Relaxed surfaces of Ba2Ga2Ti4O13 (C2/m)

Miller indices refer to the conventional cell with roughly a = 15.0 Å, b = 3.9 Å, c = 9.1 Å, beta = 98.3°. A slab's termination, or an adsorbate's site, needn't be the most stable one. Unless it was free, the lattice is the bulk crystal's, which may come from another functional.

A (20-1) slab with H2O added as an adsorbate (8 Ba, 8 Ga, 2 H, 53 O and 16 Ti atoms), relaxed in r2SCAN+U with the first 26 atoms held:
87
Lattice="7.756 0 0 1.939 10.9921 0 0 0 27.2403" pbc="T T F"
O 3.874 7.306 6.698
O 7.752 7.306 6.699
O 3.874 1.32 7.065
O 7.752 1.32 7.065
Ba 1.935 5.595 7.31
Ba 5.813 5.595 7.311
Ga 1.935 10.569 7.701
Ga 5.813 10.569 7.701
O 3.874 10.279 7.783
O 7.752 10.279 7.783
O 3.875 4.065 8.12
O 7.753 4.065 8.12
Ti 3.874 8.271 8.135
Ti 7.752 8.271 8.135
O 1.935 8.653 8.175
O 5.813 8.653 8.176
Ti 3.873 2.322 8.547
Ti 7.752 2.322 8.547
O 1.935 2.096 9.09
O 5.813 2.096 9.09
O 3.873 6.696 9.292
O 7.752 6.695 9.292
O 3.874 0.283 9.521
O 7.753 0.284 9.521
Ti 1.936 0.061 9.966
Ti 5.814 0.061 9.966
O 1.935 4.788 10.175
O 5.813 4.783 10.165
Ti 3.876 5.065 10.279
Ti 7.751 5.065 10.281
O 3.871 9.328 10.325
O 7.755 9.329 10.326
O 3.874 3.066 10.662
O 7.752 3.067 10.662
Ga 1.935 2.885 10.977
Ga 5.813 2.883 10.97
Ba 1.935 7.82 11.314
Ba 5.813 7.832 11.298
O 1.934 0.98 11.527
O 5.815 0.983 11.526
O 3.888 5.818 11.895
O 7.739 5.817 11.897
O 1.937 3.313 12.845
O 5.81 3.313 12.842
O 3.882 8.153 13.221
O 7.745 8.151 13.218
Ba 3.874 1.314 13.437
Ba 7.754 1.313 13.444
Ga 3.884 6.237 13.756
Ga 7.742 6.238 13.757
O 1.936 6.083 14.04
O 5.812 6.064 14.09
O 3.876 10.792 14.425
O 7.752 10.79 14.413
Ti 5.812 4.05 14.467
Ti 1.937 4.063 14.475
O 7.748 4.347 14.554
O 3.878 4.353 14.559
Ti 3.882 9.072 14.779
Ti 7.744 9.075 14.775
O 1.933 8.835 15.236
O 5.814 8.854 15.233
O 1.94 2.43 15.463
O 5.809 2.425 15.452
O 3.875 7.034 15.644
O 7.75 7.028 15.641
Ti 1.934 6.806 16.11
Ti 5.812 6.802 16.192
O 1.933 5.056 16.487
O 3.878 0.465 16.618
O 7.749 0.478 16.593
Ti 1.929 0.871 16.63
Ti 5.82 0.892 16.642
O 5.81 5.069 16.649
O 3.859 9.835 16.98
O 7.767 9.845 16.985
Ga 1.932 9.528 17.055
Ga 5.817 9.555 17.057
Ba 3.839 3.61 17.542
Ba 7.789 3.618 17.552
O 1.929 7.737 17.678
O 5.815 7.806 17.68
O 1.93 1.833 18.067
O 5.818 1.882 18.062
H 1.969 6.287 18.799
O 1.989 5.406 19.249
H 2.023 5.622 20.185

A (20-1) slab with H2O added as an adsorbate (8 Ba, 8 Ga, 2 H, 53 O and 16 Ti atoms), relaxed in r2SCAN+U with the first 26 atoms held:
87
Lattice="7.756 0 0 1.939 10.9921 0 0 0 27.2403" pbc="T T F"
O 3.874 7.306 6.698
O 7.752 7.306 6.699
O 3.874 1.32 7.065
O 7.752 1.32 7.065
Ba 1.935 5.595 7.31
Ba 5.813 5.595 7.311
Ga 1.935 10.569 7.701
Ga 5.813 10.569 7.701
O 3.874 10.279 7.783
O 7.752 10.279 7.783
O 3.875 4.065 8.12
O 7.753 4.065 8.12
Ti 3.874 8.271 8.135
Ti 7.752 8.271 8.135
O 1.935 8.653 8.175
O 5.813 8.653 8.176
Ti 3.873 2.322 8.547
Ti 7.752 2.322 8.547
O 1.935 2.096 9.09
O 5.813 2.096 9.09
O 3.873 6.696 9.292
O 7.752 6.695 9.292
O 3.874 0.283 9.521
O 7.753 0.284 9.521
Ti 1.936 0.061 9.966
Ti 5.814 0.061 9.966
O 1.936 4.796 10.182
O 5.813 4.788 10.171
Ti 3.877 5.078 10.293
Ti 7.75 5.076 10.297
O 3.875 9.331 10.336
O 7.751 9.331 10.336
O 3.875 3.072 10.664
O 7.753 3.072 10.657
Ga 1.934 2.893 10.963
Ga 5.814 2.888 10.955
Ba 1.934 7.826 11.32
Ba 5.815 7.847 11.344
O 1.934 0.987 11.52
O 5.817 0.987 11.52
O 3.888 5.839 11.904
O 7.74 5.82 11.918
O 1.925 3.324 12.829
O 5.824 3.32 12.824
O 3.849 8.156 13.25
O 7.778 8.153 13.259
Ba 3.873 1.311 13.402
Ba 7.756 1.312 13.407
Ga 3.876 6.27 13.78
Ga 7.754 6.258 13.796
O 1.92 6.07 14.081
O 5.831 6.08 14.108
Ti 1.956 4.078 14.447
Ti 5.797 4.078 14.429
O 3.896 10.793 14.414
O 7.733 10.794 14.42
O 3.881 4.41 14.505
O 7.749 4.299 14.603
Ti 3.843 9.072 14.824
Ti 7.783 9.071 14.827
O 5.815 8.852 15.25
O 1.935 8.832 15.324
O 2.117 2.46 15.435
O 5.646 2.485 15.455
O 3.877 7.039 15.671
O 7.753 7.011 15.695
O 7.754 0.758 16.183
Ti 1.947 6.771 16.212
Ti 5.807 6.82 16.239
Ti 1.884 0.831 16.468
Ti 5.872 0.828 16.472
O 3.877 0.456 16.577
O 1.981 5.01 16.582
O 5.767 5.088 16.696
O 3.798 9.851 16.928
O 7.832 9.85 16.932
Ga 5.814 9.595 17.042
Ba 7.745 3.527 17.344
Ga 1.938 9.441 17.309
Ba 3.879 3.387 17.411
O 5.81 7.875 17.704
O 1.943 7.661 17.76
O 5.957 1.643 18.036
O 1.796 1.654 18.029
H 0.764 0.32 18.785
H 6.981 0.319 18.785
O 1.934 10.693 18.896

A (20-1) slab with H2O added as an adsorbate (8 Ba, 8 Ga, 2 H, 53 O and 16 Ti atoms), relaxed in r2SCAN+U with the first 26 atoms held:
87
Lattice="7.756 0 0 1.939 10.9921 0 0 0 27.2403" pbc="T T F"
O 3.874 7.306 6.698
O 7.752 7.306 6.699
O 3.874 1.32 7.065
O 7.752 1.32 7.065
Ba 1.935 5.595 7.31
Ba 5.813 5.595 7.311
Ga 1.935 10.569 7.701
Ga 5.813 10.569 7.701
O 3.874 10.279 7.783
O 7.752 10.279 7.783
O 3.875 4.065 8.12
O 7.753 4.065 8.12
Ti 3.874 8.271 8.135
Ti 7.752 8.271 8.135
O 1.935 8.653 8.175
O 5.813 8.653 8.176
Ti 3.873 2.322 8.547
Ti 7.752 2.322 8.547
O 1.935 2.096 9.09
O 5.813 2.096 9.09
O 3.873 6.696 9.292
O 7.752 6.695 9.292
O 3.874 0.283 9.521
O 7.753 0.284 9.521
Ti 1.936 0.061 9.966
Ti 5.814 0.061 9.966
O 1.935 4.785 10.167
O 5.813 4.786 10.167
Ti 3.874 5.064 10.28
Ti 7.753 5.063 10.278
O 3.874 9.329 10.327
O 7.751 9.329 10.328
O 3.874 3.067 10.659
O 7.752 3.066 10.662
Ga 1.936 2.885 10.972
Ga 5.812 2.885 10.972
Ba 1.935 7.824 11.302
Ba 5.813 7.824 11.306
O 1.938 0.984 11.525
O 5.811 0.983 11.525
O 3.874 5.811 11.899
O 7.753 5.811 11.895
O 1.941 3.322 12.838
O 5.807 3.322 12.838
O 3.871 8.146 13.215
O 7.755 8.138 13.218
Ba 3.875 1.306 13.435
Ba 7.752 1.314 13.436
Ga 3.873 6.238 13.76
Ga 7.754 6.231 13.757
O 1.937 6.072 14.079
O 5.812 6.072 14.075
O 3.873 10.787 14.41
O 7.755 10.786 14.407
Ti 1.941 4.054 14.467
Ti 5.807 4.054 14.468
O 3.874 4.341 14.563
O 7.752 4.358 14.55
Ti 3.872 9.068 14.773
Ti 7.754 9.068 14.772
O 1.934 8.846 15.232
O 5.814 8.834 15.222
O 1.885 2.422 15.439
O 5.865 2.419 15.436
O 3.874 7.027 15.645
O 7.753 7.034 15.652
Ti 1.931 6.798 16.161
Ti 5.819 6.791 16.153
O 3.875 0.46 16.549
O 7.752 0.483 16.622
Ti 1.955 0.879 16.622
Ti 5.794 0.879 16.62
O 1.92 5.063 16.586
O 5.826 5.055 16.577
Ga 5.814 9.541 17.035
Ga 1.935 9.56 17.047
O 3.879 9.845 16.97
O 7.748 9.839 16.969
Ba 7.753 3.504 17.41
Ba 3.873 3.711 17.68
O 1.958 7.798 17.679
O 5.792 7.782 17.676
O 1.975 1.857 18.047
O 5.773 1.858 18.045
H 3.119 6.759 18.716
H 4.631 6.754 18.709
O 3.874 6.185 18.96

A (20-1) slab with NH3 added as an adsorbate (8 Ba, 8 Ga, 3 H, 1 N, 52 O and 16 Ti atoms), relaxed in r2SCAN+U with the first 26 atoms held:
88
Lattice="7.756 0 0 1.939 10.9921 0 0 0 27.2403" pbc="T T F"
O 3.874 7.306 6.698
O 7.752 7.306 6.699
O 3.874 1.32 7.065
O 7.752 1.32 7.065
Ba 1.935 5.595 7.31
Ba 5.813 5.595 7.311
Ga 1.935 10.569 7.701
Ga 5.813 10.569 7.701
O 3.874 10.279 7.783
O 7.752 10.279 7.783
O 3.875 4.065 8.12
O 7.753 4.065 8.12
Ti 3.874 8.271 8.135
Ti 7.752 8.271 8.135
O 1.935 8.653 8.175
O 5.813 8.653 8.176
Ti 3.873 2.322 8.547
Ti 7.752 2.322 8.547
O 1.935 2.096 9.09
O 5.813 2.096 9.09
O 3.873 6.696 9.292
O 7.752 6.695 9.292
O 3.874 0.283 9.521
O 7.753 0.284 9.521
Ti 1.936 0.061 9.966
Ti 5.814 0.061 9.966
O 1.936 4.786 10.171
O 5.813 4.786 10.171
Ti 3.875 5.067 10.284
Ti 7.753 5.065 10.281
O 3.874 9.33 10.327
O 7.752 9.329 10.326
O 3.874 3.068 10.662
O 7.753 3.067 10.665
Ga 1.936 2.886 10.971
Ga 5.813 2.886 10.972
Ba 1.936 7.826 11.303
Ba 5.814 7.826 11.305
O 1.939 0.985 11.525
O 5.811 0.985 11.525
O 3.875 5.816 11.902
O 7.754 5.815 11.898
O 1.94 3.323 12.842
O 5.81 3.323 12.842
O 7.755 8.149 13.213
O 3.874 8.153 13.214
Ba 3.876 1.315 13.438
Ba 7.754 1.321 13.436
Ga 7.755 6.244 13.761
Ga 3.876 6.25 13.766
O 1.939 6.077 14.076
O 5.813 6.077 14.073
O 3.876 10.798 14.41
O 7.755 10.796 14.402
Ti 1.941 4.067 14.465
Ti 5.81 4.067 14.466
O 3.876 4.349 14.567
O 7.754 4.365 14.557
Ti 3.875 9.078 14.771
Ti 7.756 9.079 14.767
O 1.937 8.857 15.225
O 5.816 8.851 15.218
O 1.896 2.441 15.453
O 5.857 2.438 15.451
O 3.876 7.04 15.649
O 7.756 7.049 15.646
Ti 1.933 6.819 16.172
Ti 5.823 6.814 16.165
O 3.877 0.482 16.557
O 7.754 0.489 16.598
Ti 1.948 0.883 16.622
Ti 5.805 0.884 16.622
O 1.924 5.083 16.604
O 5.827 5.076 16.592
Ga 1.937 9.571 17.042
Ga 5.816 9.558 17.034
O 3.881 9.855 16.97
O 7.751 9.854 16.965
Ba 7.755 3.527 17.405
Ba 3.875 3.658 17.6
O 1.947 7.817 17.678
O 5.81 7.807 17.674
O 1.952 1.845 18.059
O 5.801 1.844 18.059
H 3.084 6.631 18.977
H 4.681 6.635 18.951
N 3.888 6.077 19.283
H 3.906 6.143 20.296

A (20-1) slab with NH3 added as an adsorbate (8 Ba, 8 Ga, 3 H, 1 N, 52 O and 16 Ti atoms), relaxed in r2SCAN+U with the first 26 atoms held:
88
Lattice="7.756 0 0 1.939 10.9921 0 0 0 27.2403" pbc="T T F"
O 3.874 7.306 6.698
O 7.752 7.306 6.699
O 3.874 1.32 7.065
O 7.752 1.32 7.065
Ba 1.935 5.595 7.31
Ba 5.813 5.595 7.311
Ga 1.935 10.569 7.701
Ga 5.813 10.569 7.701
O 3.874 10.279 7.783
O 7.752 10.279 7.783
O 3.875 4.065 8.12
O 7.753 4.065 8.12
Ti 3.874 8.271 8.135
Ti 7.752 8.271 8.135
O 1.935 8.653 8.175
O 5.813 8.653 8.176
Ti 3.873 2.322 8.547
Ti 7.752 2.322 8.547
O 1.935 2.096 9.09
O 5.813 2.096 9.09
O 3.873 6.696 9.292
O 7.752 6.695 9.292
O 3.874 0.283 9.521
O 7.753 0.284 9.521
Ti 1.936 0.061 9.966
Ti 5.814 0.061 9.966
O 1.936 4.796 10.19
O 5.813 4.786 10.165
Ti 3.877 5.081 10.291
Ti 7.75 5.077 10.295
O 3.871 9.331 10.336
O 7.757 9.332 10.336
O 3.872 3.073 10.662
O 7.754 3.07 10.662
Ga 5.81 2.893 10.948
Ga 1.937 2.891 10.972
Ba 1.932 7.83 11.343
Ba 5.82 7.852 11.341
O 1.935 0.981 11.526
O 5.812 0.988 11.52
O 3.895 5.849 11.901
O 7.733 5.821 11.914
O 1.933 3.307 12.847
O 5.815 3.326 12.811
O 3.88 8.172 13.257
O 7.753 8.158 13.262
Ba 3.888 1.301 13.409
Ba 7.734 1.337 13.383
Ga 3.886 6.27 13.773
Ga 7.747 6.27 13.788
O 1.919 6.066 14.046
O 5.833 6.08 14.113
Ti 5.795 4.07 14.425
O 7.763 10.799 14.435
Ti 1.956 4.094 14.457
O 3.88 4.421 14.505
O 3.873 10.829 14.501
O 7.746 4.287 14.595
Ti 7.818 9.076 14.844
Ti 3.809 9.035 14.857
O 1.942 8.759 15.237
O 5.821 8.857 15.267
O 5.627 2.477 15.421
O 2.136 2.453 15.477
O 7.752 7.009 15.698
O 3.885 7.052 15.668
O 7.767 0.866 16.224
Ti 1.937 6.807 16.193
Ti 5.819 6.827 16.241
Ti 1.844 0.749 16.333
Ti 5.852 0.834 16.519
O 1.963 5.025 16.522
O 3.87 0.436 16.586
O 5.772 5.096 16.698
O 3.763 9.829 16.911
Ga 5.819 9.591 17.047
O 7.893 9.861 16.952
Ba 7.741 3.518 17.329
Ba 3.864 3.413 17.391
O 5.821 7.879 17.719
Ga 1.932 9.455 17.658
O 1.949 7.628 17.77
O 5.866 1.759 17.995
O 1.834 1.637 18.098
H 1.319 0.989 18.658
N 2.114 10.586 19.162
H 7.037 0.005 19.414
H 2.441 10.066 19.971

A (20-1) slab with NH3 added as an adsorbate (8 Ba, 8 Ga, 3 H, 1 N, 52 O and 16 Ti atoms), relaxed in r2SCAN+U with the first 26 atoms held:
88
Lattice="7.756 0 0 1.939 10.9921 0 0 0 27.2403" pbc="T T F"
O 3.874 7.306 6.698
O 7.752 7.306 6.699
O 3.874 1.32 7.065
O 7.752 1.32 7.065
Ba 1.935 5.595 7.31
Ba 5.813 5.595 7.311
Ga 1.935 10.569 7.701
Ga 5.813 10.569 7.701
O 3.874 10.279 7.783
O 7.752 10.279 7.783
O 3.875 4.065 8.12
O 7.753 4.065 8.12
Ti 3.874 8.271 8.135
Ti 7.752 8.271 8.135
O 1.935 8.653 8.175
O 5.813 8.653 8.176
Ti 3.873 2.322 8.547
Ti 7.752 2.322 8.547
O 1.935 2.096 9.09
O 5.813 2.096 9.09
O 3.873 6.696 9.292
O 7.752 6.695 9.292
O 3.874 0.283 9.521
O 7.753 0.284 9.521
Ti 1.936 0.061 9.966
Ti 5.814 0.061 9.966
O 1.935 4.794 10.18
O 5.813 4.788 10.17
Ti 3.877 5.075 10.293
Ti 7.75 5.075 10.295
O 3.875 9.331 10.333
O 7.75 9.331 10.333
O 3.874 3.071 10.662
O 7.752 3.071 10.659
Ga 1.934 2.89 10.961
Ga 5.814 2.887 10.955
Ba 1.934 7.826 11.314
Ba 5.814 7.843 11.341
O 1.933 0.987 11.522
O 5.817 0.987 11.522
O 3.885 5.829 11.908
O 7.742 5.822 11.913
O 1.93 3.326 12.827
O 5.818 3.324 12.821
O 3.846 8.159 13.24
O 7.779 8.157 13.245
Ba 3.873 1.309 13.411
Ba 7.754 1.311 13.425
Ga 3.872 6.27 13.781
Ga 7.754 6.266 13.789
O 1.929 6.072 14.074
O 5.819 6.08 14.091
Ti 1.944 4.085 14.438
Ti 5.805 4.083 14.425
O 3.883 10.802 14.409
O 7.744 10.803 14.413
O 3.878 4.377 14.539
O 7.748 4.336 14.579
Ti 3.846 9.081 14.81
Ti 7.779 9.081 14.812
O 5.813 8.85 15.22
O 1.934 8.855 15.312
O 2.001 2.459 15.439
O 5.75 2.473 15.447
O 3.875 7.042 15.664
O 7.752 7.027 15.676
Ti 1.941 6.807 16.217
Ti 5.809 6.824 16.221
O 7.752 0.577 16.366
O 3.874 0.494 16.535
Ti 1.906 0.841 16.521
Ti 5.843 0.84 16.522
O 1.959 5.045 16.599
O 5.787 5.088 16.667
O 3.862 9.848 16.928
O 7.763 9.847 16.931
Ga 5.812 9.585 17.013
Ga 1.935 9.54 17.247
Ba 7.748 3.529 17.336
Ba 3.875 3.447 17.37
O 1.938 7.733 17.733
O 5.81 7.855 17.694
O 1.863 1.718 18.041
O 5.886 1.713 18.043
N 1.941 10.52 19.043
H 6.931 0.129 19.082
H 0.81 0.156 19.054
H 1.966 9.893 19.838

A (20-1) slab (8 Ba, 8 Ga, 52 O and 16 Ti atoms), relaxed in r2SCAN+U with the first 26 atoms held:
84
Lattice="7.756 0 0 1.939 10.9921 0 0 0 27.2403" pbc="T T F"
O 3.874 7.306 6.698
O 7.752 7.306 6.699
O 3.874 1.32 7.065
O 7.752 1.32 7.065
Ba 1.935 5.595 7.31
Ba 5.813 5.595 7.311
Ga 1.935 10.569 7.701
Ga 5.813 10.569 7.701
O 3.874 10.279 7.783
O 7.752 10.279 7.783
O 3.875 4.065 8.12
O 7.753 4.065 8.12
Ti 3.874 8.271 8.135
Ti 7.752 8.271 8.135
O 1.935 8.653 8.175
O 5.813 8.653 8.176
Ti 3.873 2.322 8.547
Ti 7.752 2.322 8.547
O 1.935 2.096 9.09
O 5.813 2.096 9.09
O 3.873 6.696 9.292
O 7.752 6.695 9.292
O 3.874 0.283 9.521
O 7.753 0.284 9.521
Ti 1.936 0.061 9.966
Ti 5.814 0.061 9.966
O 1.935 4.787 10.171
O 5.813 4.788 10.171
Ti 3.874 5.068 10.286
Ti 7.753 5.067 10.286
O 3.874 9.33 10.327
O 7.752 9.33 10.327
O 3.874 3.068 10.661
O 7.752 3.068 10.662
Ga 1.935 2.886 10.967
Ga 5.813 2.886 10.966
Ba 1.935 7.825 11.307
Ba 5.813 7.826 11.305
O 1.935 0.986 11.524
O 5.814 0.985 11.524
O 3.874 5.813 11.905
O 7.753 5.814 11.905
O 1.938 3.323 12.834
O 5.811 3.324 12.833
O 3.873 8.151 13.213
O 7.753 8.152 13.212
Ba 3.874 1.313 13.432
Ba 7.753 1.314 13.43
Ga 3.874 6.25 13.771
Ga 7.752 6.251 13.771
O 1.935 6.069 14.076
O 5.813 6.069 14.076
O 3.874 10.798 14.407
O 7.753 10.798 14.409
Ti 1.936 4.07 14.453
Ti 5.813 4.07 14.452
O 3.874 4.349 14.567
O 7.752 4.348 14.566
Ti 3.874 9.076 14.77
Ti 7.751 9.076 14.77
O 1.935 8.853 15.217
O 5.813 8.853 15.216
O 1.936 2.44 15.446
O 5.813 2.44 15.446
O 3.874 7.039 15.648
O 7.753 7.039 15.647
Ti 1.936 6.815 16.191
Ti 5.814 6.815 16.191
O 3.874 0.487 16.561
O 7.752 0.484 16.563
Ti 1.935 0.867 16.604
Ti 5.813 0.867 16.604
O 1.935 5.071 16.618
O 5.812 5.072 16.619
Ga 1.935 9.56 17.036
Ga 5.813 9.561 17.037
O 3.875 9.851 16.953
O 7.752 9.851 16.953
Ba 3.874 3.539 17.426
Ba 7.751 3.543 17.433
O 1.935 7.817 17.672
O 5.813 7.818 17.673
O 1.935 1.831 18.041
O 5.814 1.831 18.041
